Relaxed structures: P4/nmm CaHBr(001) on I-42d CuGaSe2(101)

7 cells of CaHBr(001) on 3 of CuGaSe2(101), with [110] along [010]; the film is strained by +3.0% and −2.3% in the plane and −0.2% along its normal. The learned potential PET-MAD placed the film on the substrate, for up to three pairs of terminations. DFT then relaxed up to 6 Å on each side of the interface, with the rest of the substrate held and the rest of the film rigid, and the same atoms of each slab alone.

The interface (42 Br, 42 Ca, 30 Cu, 30 Ga, 42 H and 60 Se atoms), relaxed in r2SCAN+rVV10:
246
Lattice="5.5943 0 0 -2.7971 18.5654 0 0 0 61.44" pbc="T T F"
Se 4.212 5.305 6.757
Se 1.415 11.493 6.757
Se -1.382 17.682 6.757
Se 1.314 2.914 7.768
Se 4.111 9.103 7.768
Se 1.314 15.291 7.768
Ga 2.404 0.838 7.945
Ga -0.393 7.027 7.945
Ga 2.404 13.215 7.945
Ga 2.785 4.657 8.542
Ga -0.012 10.845 8.542
Ga 2.785 17.034 8.542
Se 4.281 0.423 9.321
Se 1.484 6.612 9.321
Se -1.313 12.8 9.321
Cu 0.112 2.336 9.761
Cu 2.91 8.525 9.761
Cu 0.112 14.713 9.761
Se 4.198 4.105 10.458
Se 1.401 10.294 10.458
Se -1.396 16.482 10.458
Cu -0.032 5.978 11.074
Cu 2.765 12.167 11.074
Cu -0.032 18.355 11.074
Se 1.393 1.666 11.692
Se 4.191 7.855 11.692
Se 1.393 14.043 11.692
Ga 2.797 3.527 12.334
Ga 0 9.715 12.334
Ga 2.797 15.904 12.334
Se 1.377 5.39 12.957
Se -1.42 11.579 12.957
Se 1.377 17.767 12.957
Ga 0 1.065 13.581
Ga 2.797 7.253 13.581
Ga 0 13.442 13.581
Se 4.196 2.938 14.224
Se 1.399 9.126 14.224
Se -1.399 15.315 14.224
Cu 0 4.791 14.829
Cu 2.797 10.98 14.829
Cu 0 17.168 14.829
Se 1.42 0.466 15.452
Se 4.217 6.654 15.452
Se 1.42 12.843 15.452
Cu 2.797 2.329 16.076
Cu 0 8.518 16.076
Cu 2.797 14.706 16.076
Se 1.399 4.183 16.681
Se -1.399 10.371 16.681
Se 1.399 16.559 16.681
Ga 2.797 6.055 17.324
Ga 0 12.244 17.324
Ga 2.797 18.432 17.324
Se 4.174 1.73 17.948
Se 1.377 7.919 17.948
Se -1.42 14.107 17.948
Ga 0 3.593 18.571
Ga 2.797 9.782 18.571
Ga 0 15.97 18.571
Se 4.196 5.466 19.214
Se 1.399 11.655 19.214
Se -1.399 17.843 19.214
Cu 2.797 1.131 19.819
Cu 0 7.32 19.819
Cu 2.797 13.508 19.819
Se 1.42 2.994 20.443
Se -1.377 9.183 20.443
Se 1.42 15.371 20.443
Cu 2.797 4.858 21.066
Cu 0 11.046 21.066
Cu 2.797 17.235 21.066
Se 4.196 0.523 21.671
Se 1.399 6.711 21.671
Se -1.399 12.9 21.671
Ga 0 2.396 22.314
Ga 2.797 8.584 22.314
Ga 0 14.773 22.314
Se 4.174 4.259 22.938
Se 1.377 10.447 22.938
Se -1.42 16.636 22.938
Ga 0 6.122 23.561
Ga 2.797 12.31 23.561
Ga 0 18.499 23.561
Se 1.399 1.806 24.205
Se 4.196 7.995 24.205
Se 1.399 14.183 24.205
Cu 2.797 3.66 24.809
Cu 0 9.848 24.809
Cu 2.797 16.037 24.809
Se 1.42 5.523 25.433
Se -1.377 11.711 25.433
Se 1.42 17.9 25.433
Cu -0.005 13.57 26.044
Cu 0.001 1.194 26.054
Cu 2.805 7.376 26.059
Se 4.208 3.051 26.647
Se 1.408 9.231 26.645
Se -1.394 15.424 26.637
Ga 0.019 4.902 27.311
Ga 2.801 11.091 27.3
Ga 0.003 17.28 27.297
Se 1.432 0.631 27.887
Se 4.229 6.816 27.9
Se 1.398 12.993 27.886
Ga 2.915 2.45 28.621
Ga 0.103 8.652 28.618
Ga 2.866 14.826 28.581
Se 1.522 4.407 29.177
Se -1.298 10.601 29.169
Se 1.492 16.78 29.158
Cu 5.32 0.457 29.44
Cu 2.513 6.668 29.456
Cu -0.314 12.86 29.452
Cu -0.036 3.081 30.144
Cu 2.75 9.272 30.149
Cu -0.085 15.46 30.109
Se 3.851 1.741 30.688
Se 1.029 7.955 30.692
Se -1.819 14.155 30.661
Br 4.947 3.946 33.707
Br 2.161 6.56 33.744
Br -0.694 9.245 33.709
Br 2.138 11.895 33.677
Br 2.137 17.187 33.674
Br 2.087 1.276 33.758
Br -0.605 14.546 33.836
Ca 2.137 9.243 35.045
Ca 4.928 1.276 35.059
Ca 2.135 3.929 35.077
Ca -0.658 6.585 35.064
Ca -0.655 11.879 35.073
Ca 2.149 14.542 35.079
Ca -0.659 17.202 35.083
H 0.728 2.608 36.346
H 3.537 2.605 36.338
H 0.738 5.259 36.345
H 3.542 5.255 36.345
H 0.739 7.916 36.329
H 3.536 7.914 36.337
H 0.743 10.558 36.334
H 3.53 10.562 36.338
H 3.537 13.204 36.346
H -2.06 15.876 36.349
H -2.071 18.517 36.346
H 0.741 18.521 36.341
H 0.756 13.201 36.353
H 0.757 15.88 36.355
Ca 2.133 1.281 37.622
Ca 4.934 3.932 37.629
Ca 2.139 6.587 37.618
Ca -0.661 9.235 37.622
Ca 2.14 11.886 37.634
Ca -0.652 14.54 37.613
Ca 2.139 17.195 37.64
Br 4.936 1.28 38.93
Br 2.139 3.932 38.93
Br -0.658 6.584 38.93
Br 2.139 9.236 38.93
Br -0.658 11.889 38.93
Br 2.139 14.541 38.93
Br -0.658 17.193 38.93
Br 2.144 1.279 41.59
Br 4.941 3.932 41.59
Br 2.144 6.584 41.59
Br -0.654 9.236 41.59
Br 2.144 11.888 41.59
Br -0.654 14.54 41.59
Br 2.144 17.192 41.59
Ca 4.939 1.278 42.905
Ca 2.142 3.931 42.905
Ca -0.655 6.583 42.905
Ca 2.142 9.235 42.905
Ca -0.655 11.887 42.905
Ca 2.142 14.54 42.905
Ca -0.655 17.192 42.905
H 0.741 2.606 44.194
H 3.539 2.602 44.194
H 0.742 5.254 44.194
H 3.538 5.258 44.194
H 0.741 7.911 44.194
H 3.539 7.906 44.194
H 0.742 10.558 44.194
H 3.538 10.563 44.194
H 0.741 13.215 44.194
H 3.539 13.21 44.194
H -2.056 15.867 44.194
H 0.742 15.863 44.194
H -2.055 18.515 44.194
H 0.741 18.519 44.194
Ca 2.139 1.28 45.481
Ca 4.936 3.932 45.481
Ca 2.139 6.584 45.481
Ca -0.659 9.236 45.481
Ca 2.139 11.889 45.481
Ca -0.659 14.541 45.481
Ca 2.139 17.193 45.481
Br 4.936 1.28 46.796
Br 2.139 3.932 46.796
Br -0.658 6.584 46.796
Br 2.139 9.236 46.796
Br -0.658 11.889 46.796
Br 2.139 14.541 46.796
Br -0.658 17.193 46.796
Br 2.144 1.279 49.456
Br 4.941 3.932 49.456
Br 2.144 6.584 49.456
Br -0.654 9.236 49.456
Br 2.144 11.888 49.456
Br -0.654 14.54 49.456
Br 2.144 17.192 49.456
Ca 4.928 1.28 50.759
Ca 2.13 3.932 50.759
Ca -0.667 6.585 50.759
Ca 2.13 9.237 50.759
Ca -0.667 11.889 50.759
Ca 2.13 14.541 50.759
Ca -0.667 17.193 50.759
H 0.736 2.609 52.047
H 3.531 2.603 52.048
H 0.734 5.256 52.048
H 3.533 5.261 52.047
H 0.736 7.913 52.047
H 3.531 7.908 52.048
H 0.734 10.56 52.048
H 3.533 10.565 52.047
H 0.736 13.217 52.047
H 3.531 13.212 52.048
H -2.061 15.87 52.047
H 0.734 15.864 52.048
H -2.064 18.517 52.048
H 0.736 18.522 52.047
Ca 2.134 1.284 53.329
Ca 4.931 3.936 53.329
Ca 2.134 6.588 53.329
Ca -0.663 9.241 53.329
Ca 2.134 11.893 53.329
Ca -0.663 14.545 53.329
Ca 2.134 17.197 53.329
Br 4.933 1.285 54.687
Br 2.136 3.937 54.687
Br -0.661 6.589 54.687
Br 2.136 9.241 54.687
Br -0.661 11.893 54.687
Br 2.136 14.546 54.687
Br -0.661 17.198 54.687

The strained slab of P4/nmm CaHBr(001) alone (42 Br, 42 Ca and 42 H atoms), relaxed in r2SCAN+rVV10:
126
Lattice="5.5943 0 0 -2.7971 18.5654 0 0 0 34.56" pbc="T T F"
Br 2.142 1.281 6.785
Br 4.939 3.933 6.785
Br 2.142 6.586 6.785
Br -0.655 9.238 6.785
Br 2.142 11.89 6.785
Br -0.655 14.542 6.785
Br 2.142 17.194 6.785
Ca 4.937 1.281 8.14
Ca 2.14 3.933 8.14
Ca -0.657 6.586 8.14
Ca 2.14 9.238 8.14
Ca -0.657 11.89 8.14
Ca 2.14 14.542 8.14
Ca -0.657 17.194 8.14
H 0.741 2.605 9.424
H 3.539 2.603 9.424
H 0.741 5.256 9.424
H 3.538 5.257 9.424
H 0.741 7.909 9.424
H 3.539 7.908 9.424
H 0.741 10.56 9.424
H 3.538 10.561 9.424
H 0.741 13.214 9.424
H 3.539 13.212 9.424
H -2.057 15.866 9.424
H 0.741 15.865 9.424
H -2.056 18.517 9.424
H 0.741 18.518 9.424
Ca 2.14 1.279 10.713
Ca 4.937 3.931 10.713
Ca 2.14 6.583 10.713
Ca -0.657 9.236 10.713
Ca 2.14 11.888 10.713
Ca -0.657 14.54 10.713
Ca 2.14 17.192 10.713
Br 4.94 1.278 12.018
Br 2.143 3.93 12.018
Br -0.655 6.582 12.018
Br 2.143 9.234 12.018
Br -0.655 11.887 12.018
Br 2.143 14.539 12.018
Br -0.655 17.191 12.018
Br 2.147 1.277 14.678
Br 4.945 3.929 14.678
Br 2.147 6.582 14.678
Br -0.65 9.234 14.678
Br 2.147 11.886 14.678
Br -0.65 14.538 14.678
Br 2.147 17.19 14.678
Ca 4.943 1.276 15.993
Ca 2.146 3.929 15.993
Ca -0.652 6.581 15.993
Ca 2.146 9.233 15.993
Ca -0.652 11.885 15.993
Ca 2.146 14.537 15.993
Ca -0.652 17.19 15.993
H 0.745 2.604 17.282
H 3.543 2.6 17.282
H 0.746 5.252 17.282
H 3.542 5.256 17.282
H 0.745 7.909 17.282
H 3.543 7.904 17.282
H 0.746 10.556 17.282
H 3.542 10.561 17.282
H 0.745 13.213 17.282
H 3.543 13.208 17.282
H -2.052 15.865 17.282
H 0.746 15.861 17.282
H -2.051 18.513 17.282
H 0.745 18.517 17.282
Ca 2.142 1.278 18.57
Ca 4.94 3.93 18.57
Ca 2.142 6.582 18.57
Ca -0.655 9.234 18.57
Ca 2.142 11.887 18.57
Ca -0.655 14.539 18.57
Ca 2.143 17.191 18.57
Br 4.94 1.278 19.884
Br 2.143 3.93 19.884
Br -0.655 6.582 19.884
Br 2.143 9.234 19.884
Br -0.655 11.887 19.884
Br 2.143 14.539 19.884
Br -0.655 17.191 19.884
Br 2.147 1.277 22.544
Br 4.945 3.929 22.544
Br 2.147 6.582 22.544
Br -0.65 9.234 22.544
Br 2.147 11.886 22.544
Br -0.65 14.538 22.544
Br 2.147 17.19 22.544
Ca 4.931 1.278 23.848
Ca 2.134 3.93 23.848
Ca -0.663 6.582 23.848
Ca 2.134 9.235 23.848
Ca -0.663 11.887 23.848
Ca 2.134 14.539 23.848
Ca -0.663 17.191 23.848
H 0.74 2.607 25.135
H 3.535 2.601 25.136
H 0.737 5.254 25.136
H 3.537 5.259 25.135
H 0.74 7.911 25.135
H 3.535 7.906 25.136
H 0.737 10.558 25.136
H 3.537 10.563 25.135
H 0.74 13.215 25.135
H 3.535 13.21 25.136
H -2.057 15.868 25.135
H 0.737 15.862 25.136
H -2.06 18.515 25.136
H 0.74 18.52 25.135
Ca 2.138 1.282 26.417
Ca 4.935 3.934 26.417
Ca 2.138 6.586 26.417
Ca -0.659 9.238 26.417
Ca 2.138 11.891 26.417
Ca -0.659 14.543 26.417
Ca 2.138 17.195 26.417
Br 4.937 1.283 27.775
Br 2.14 3.935 27.775
Br -0.658 6.587 27.775
Br 2.14 9.239 27.775
Br -0.657 11.891 27.775
Br 2.14 14.543 27.775
Br -0.658 17.196 27.775

The interface (42 Br, 42 Ca, 30 Cu, 30 Ga, 42 H and 60 Se atoms), relaxed in r2SCAN+rVV10:
246
Lattice="5.5943 0 0 -2.7971 18.5654 0 0 0 61.44" pbc="T T F"
Se 3.815 1.667 6.731
Se 1.017 7.855 6.731
Se -1.78 14.044 6.731
Cu 5.514 0.382 7.421
Cu 2.717 6.571 7.421
Cu -0.081 12.759 7.421
Cu -0.322 2.949 8.016
Cu 2.475 9.137 8.016
Cu -0.322 15.326 8.016
Se 4.3 5.226 8.314
Se 1.503 11.415 8.314
Se -1.295 17.603 8.314
Ga 2.882 1.01 8.822
Ga 0.085 7.199 8.822
Ga 2.882 13.387 8.822
Se 1.42 2.841 9.567
Se 4.217 9.029 9.567
Se 1.42 15.217 9.567
Ga 2.802 4.752 10.164
Ga 0.004 10.941 10.164
Ga 2.802 17.129 10.164
Se 4.192 0.419 10.802
Se 1.395 6.607 10.802
Se -1.402 12.796 10.802
Cu -0.005 2.265 11.406
Cu 2.792 8.454 11.406
Cu -0.005 14.642 11.406
Se 4.217 4.126 12.029
Se 1.42 10.314 12.029
Se -1.377 16.503 12.029
Cu 0 5.989 12.653
Cu 2.797 12.177 12.653
Cu 0 18.366 12.653
Se 1.399 1.654 13.258
Se 4.196 7.842 13.258
Se 1.399 14.031 13.258
Ga 2.797 3.527 13.901
Ga 0 9.715 13.901
Ga 2.797 15.904 13.901
Se 1.377 5.39 14.524
Se -1.42 11.579 14.524
Se 1.377 17.767 14.524
Ga 0 1.065 15.148
Ga 2.797 7.253 15.148
Ga 0 13.442 15.148
Se 4.196 2.938 15.791
Se 1.399 9.126 15.791
Se -1.399 15.315 15.791
Cu 0 4.791 16.396
Cu 2.797 10.98 16.396
Cu 0 17.168 16.396
Se 1.42 0.466 17.02
Se 4.217 6.654 17.02
Se 1.42 12.843 17.02
Cu 2.797 2.329 17.643
Cu 0 8.518 17.643
Cu 2.797 14.706 17.643
Se 1.399 4.183 18.248
Se -1.399 10.371 18.248
Se 1.399 16.559 18.248
Ga 2.797 6.055 18.891
Ga 0 12.244 18.891
Ga 2.797 18.432 18.891
Se 4.174 1.73 19.515
Se 1.377 7.919 19.515
Se -1.42 14.107 19.515
Ga 0 3.593 20.138
Ga 2.797 9.782 20.138
Ga 0 15.97 20.138
Se 4.196 5.466 20.781
Se 1.399 11.655 20.781
Se -1.399 17.843 20.781
Cu 2.797 1.131 21.386
Cu 0 7.32 21.386
Cu 2.797 13.508 21.386
Se 1.42 2.994 22.01
Se -1.377 9.183 22.01
Se 1.42 15.371 22.01
Cu 2.797 4.858 22.634
Cu 0 11.046 22.634
Cu 2.797 17.235 22.634
Se 4.196 0.523 23.238
Se 1.399 6.711 23.238
Se -1.399 12.9 23.238
Ga 0 2.396 23.881
Ga 2.797 8.584 23.881
Ga 0 14.773 23.881
Se 4.174 4.259 24.505
Se 1.377 10.447 24.505
Se -1.42 16.636 24.505
Ga 0 6.122 25.129
Ga 2.797 12.31 25.129
Ga 0 18.499 25.129
Se 1.396 1.794 25.78
Se 4.188 7.979 25.776
Se 1.407 14.179 25.771
Cu 2.788 3.66 26.395
Cu -0.023 9.85 26.38
Cu 2.797 16.046 26.404
Se 1.407 5.534 27
Se -1.393 11.724 26.991
Se 1.417 17.919 27.002
Cu 0.123 1.118 27.725
Cu 2.9 7.305 27.708
Cu 0.113 13.486 27.683
Se 4.292 3.03 28.148
Se 1.472 9.209 28.132
Se -1.274 15.406 28.138
Ga -0.01 4.998 28.909
Ga 2.764 11.174 28.88
Ga 0.021 17.367 28.924
Ga 2.415 2.619 29.517
Ga -0.416 8.804 29.486
Ga 2.439 14.973 29.487
Se 1.341 0.535 29.707
Se 4.102 6.726 29.693
Se 1.312 12.919 29.672
Se 1.389 4.329 30.693
Se -1.407 10.536 30.651
Se 1.501 16.724 30.663
Br 5.331 0.371 33.727
Br -0.266 5.68 33.734
Br 2.539 8.322 33.712
Br 2.549 13.628 33.699
Br 2.575 2.993 33.764
Br -0.206 10.985 33.834
Br -0.31 16.279 33.784
Ca 2.537 0.36 35.1
Ca -0.253 3.014 35.08
Ca 2.543 5.676 35.073
Ca -0.251 8.316 35.098
Ca 2.551 10.976 35.095
Ca -0.257 13.637 35.104
Ca 2.532 16.28 35.085
H 1.14 1.692 36.363
H 3.944 1.69 36.368
H 1.145 4.345 36.351
H 3.942 4.346 36.357
H 1.147 6.992 36.361
H 3.937 6.995 36.361
H 1.157 9.64 36.373
H 3.94 9.641 36.366
H -1.657 12.308 36.369
H 1.158 12.312 36.372
H -1.669 14.95 36.371
H 1.143 14.954 36.364
H -1.669 17.608 36.371
H 1.139 17.604 36.366
Ca 2.543 3.019 37.641
Ca -0.255 5.668 37.644
Ca -0.25 10.975 37.638
Ca -0.263 16.28 37.645
Ca 5.335 0.367 37.652
Ca 2.543 8.32 37.654
Ca 2.541 13.629 37.661
Br 2.541 0.366 38.952
Br -0.256 3.018 38.952
Br 2.541 5.67 38.952
Br -0.256 8.322 38.952
Br 2.541 10.975 38.952
Br -0.256 13.627 38.952
Br 2.541 16.279 38.952
Br 5.343 0.365 41.612
Br 2.546 3.017 41.612
Br -0.251 5.67 41.612
Br 2.546 8.322 41.612
Br -0.251 10.974 41.612
Br 2.546 13.626 41.612
Br -0.251 16.278 41.612
Ca 2.544 0.364 42.927
Ca -0.253 3.017 42.927
Ca 2.544 5.669 42.927
Ca -0.253 8.321 42.927
Ca 2.544 10.973 42.927
Ca -0.253 13.626 42.927
Ca 2.544 16.278 42.927
H 1.145 1.688 44.215
H 3.94 1.692 44.215
H 1.143 4.344 44.215
H 3.942 4.34 44.215
H 1.145 6.992 44.215
H 3.94 6.997 44.215
H 1.143 9.649 44.215
H 3.942 9.644 44.215
H -1.654 12.301 44.215
H 1.145 12.296 44.215
H -1.652 14.949 44.215
H 1.143 14.953 44.215
H -1.654 17.605 44.215
H 1.145 17.601 44.215
Ca 5.338 0.366 45.503
Ca 2.541 3.018 45.503
Ca -0.256 5.67 45.503
Ca 2.541 8.322 45.503
Ca -0.256 10.975 45.503
Ca 2.541 13.627 45.503
Ca -0.256 16.279 45.503
Br 2.541 0.366 46.818
Br -0.256 3.018 46.818
Br 2.541 5.67 46.818
Br -0.256 8.322 46.818
Br 2.541 10.975 46.818
Br -0.256 13.627 46.818
Br 2.541 16.279 46.818
Br 5.343 0.365 49.477
Br 2.546 3.017 49.477
Br -0.251 5.67 49.477
Br 2.546 8.322 49.477
Br -0.251 10.974 49.477
Br 2.546 13.626 49.477
Br -0.251 16.278 49.477
Ca 2.533 0.366 50.781
Ca -0.264 3.018 50.781
Ca 2.533 5.67 50.781
Ca -0.264 8.323 50.781
Ca 2.533 10.975 50.781
Ca -0.264 13.627 50.781
Ca 2.533 16.279 50.781
H 1.136 1.689 52.069
H 3.936 1.695 52.069
H 1.139 4.347 52.069
H 3.933 4.342 52.069
H 1.136 6.994 52.069
H 3.936 6.999 52.069
H 3.933 9.646 52.069
H 1.139 9.651 52.069
H -1.658 12.303 52.069
H 1.136 12.298 52.069
H -1.661 14.95 52.069
H 1.139 14.956 52.069
H -1.658 17.608 52.069
H 1.136 17.603 52.069
Ca 5.334 0.37 53.351
Ca 2.537 3.022 53.351
Ca -0.26 5.674 53.351
Ca 2.537 8.326 53.351
Ca -0.26 10.979 53.351
Ca 2.537 13.631 53.351
Ca -0.26 16.283 53.351
Br 2.538 0.371 54.708
Br -0.259 3.023 54.708
Br 2.538 5.675 54.708
Br -0.259 8.327 54.708
Br 2.538 10.979 54.708
Br -0.259 13.632 54.708
Br 2.538 16.284 54.708
